Relaxed structures: Im-3m Cr(110) on Fm-3m LaSe(100)

3 cells of Cr(110) on 2 of LaSe(100), with [1-10] along [011]; the film is strained by +3.1% and −2.8% in the plane and −0.1% along its normal. The learned potential PET-MAD placed the film on the substrate, for up to three pairs of terminations. DFT then relaxed up to 6 Å on each side of the interface, with the rest of the substrate held and the rest of the film rigid, and the same atoms of each slab alone.

The interface (Cr36La8Se8), relaxed in r2SCAN+rVV10:
52
Lattice="4.3016 0 0 0 8.6033 0 0 0 35.84" pbc="T T F"
Se 4.301 0.008 6.782
Se 4.301 4.31 6.782
La 2.149 2.159 7.076
La 2.149 6.461 7.076
La 4.301 0.003 9.933
La 4.301 4.304 9.933
Se 2.15 2.154 9.977
Se 2.15 6.455 9.977
La 2.151 2.144 12.915
Se 0 4.303 12.984
La 2.15 6.446 13.02
Se 4.301 8.589 12.984
Se 2.152 2.135 15.854
La 0.001 0.026 16.028
La 0.001 4.245 16.027
Se 2.15 6.437 16.251
Cr 2.16 2.13 18.437
Cr 2.16 4.995 18.64
Cr 2.16 7.863 18.64
Cr 0.009 6.43 18.695
Cr 0.009 0.696 18.81
Cr 0.009 3.559 18.809
Cr 2.159 0.702 20.756
Cr 0.008 2.128 20.776
Cr 2.159 3.553 20.756
Cr 0.009 5 20.773
Cr 2.16 6.429 20.75
Cr 0.009 7.859 20.773
Cr 0.008 0.692 22.849
Cr 2.159 2.127 22.842
Cr 0.009 3.562 22.849
Cr 2.159 4.993 22.839
Cr 0.009 6.429 22.847
Cr 2.159 7.865 22.839
Cr 2.159 0.693 24.923
Cr 0.009 2.127 24.923
Cr 2.159 3.561 24.923
Cr 0.009 4.995 24.923
Cr 2.159 6.429 24.923
Cr 0.009 7.863 24.923
Cr 0.009 0.693 27.006
Cr 2.159 2.127 27.006
Cr 0.009 3.561 27.006
Cr 2.159 4.995 27.006
Cr 0.009 6.429 27.006
Cr 2.159 7.863 27.006
Cr 2.159 0.693 29.09
Cr 0.009 2.127 29.09
Cr 2.159 3.561 29.09
Cr 0.009 4.995 29.09
Cr 2.159 6.429 29.09
Cr 0.009 7.863 29.09

The strained slab of Im-3m Cr(110) alone (Cr36), relaxed in r2SCAN+rVV10:
36
Lattice="4.3016 0 0 0 8.6033 0 0 0 24" pbc="T T F"
Cr 0.008 0.691 6.791
Cr 2.159 2.125 6.791
Cr 0.008 3.559 6.791
Cr 2.159 4.993 6.791
Cr 0.008 6.427 6.791
Cr 2.159 7.861 6.791
Cr 2.159 0.691 8.875
Cr 0.008 2.125 8.875
Cr 2.159 3.559 8.875
Cr 0.008 4.993 8.875
Cr 2.159 6.427 8.875
Cr 0.008 7.861 8.875
Cr 0.008 0.691 10.958
Cr 2.159 2.125 10.958
Cr 0.008 3.559 10.958
Cr 2.159 4.993 10.958
Cr 0.008 6.427 10.958
Cr 2.159 7.861 10.958
Cr 2.159 0.691 13.042
Cr 0.008 2.125 13.042
Cr 2.159 3.559 13.042
Cr 0.008 4.993 13.042
Cr 2.159 6.427 13.042
Cr 0.008 7.861 13.042
Cr 0.008 0.691 15.125
Cr 2.159 2.125 15.125
Cr 0.008 3.559 15.125
Cr 2.159 4.993 15.125
Cr 0.008 6.427 15.125
Cr 2.159 7.861 15.125
Cr 2.159 0.691 17.209
Cr 0.008 2.125 17.209
Cr 2.159 3.559 17.209
Cr 0.008 4.993 17.209
Cr 2.159 6.427 17.209
Cr 0.008 7.861 17.209
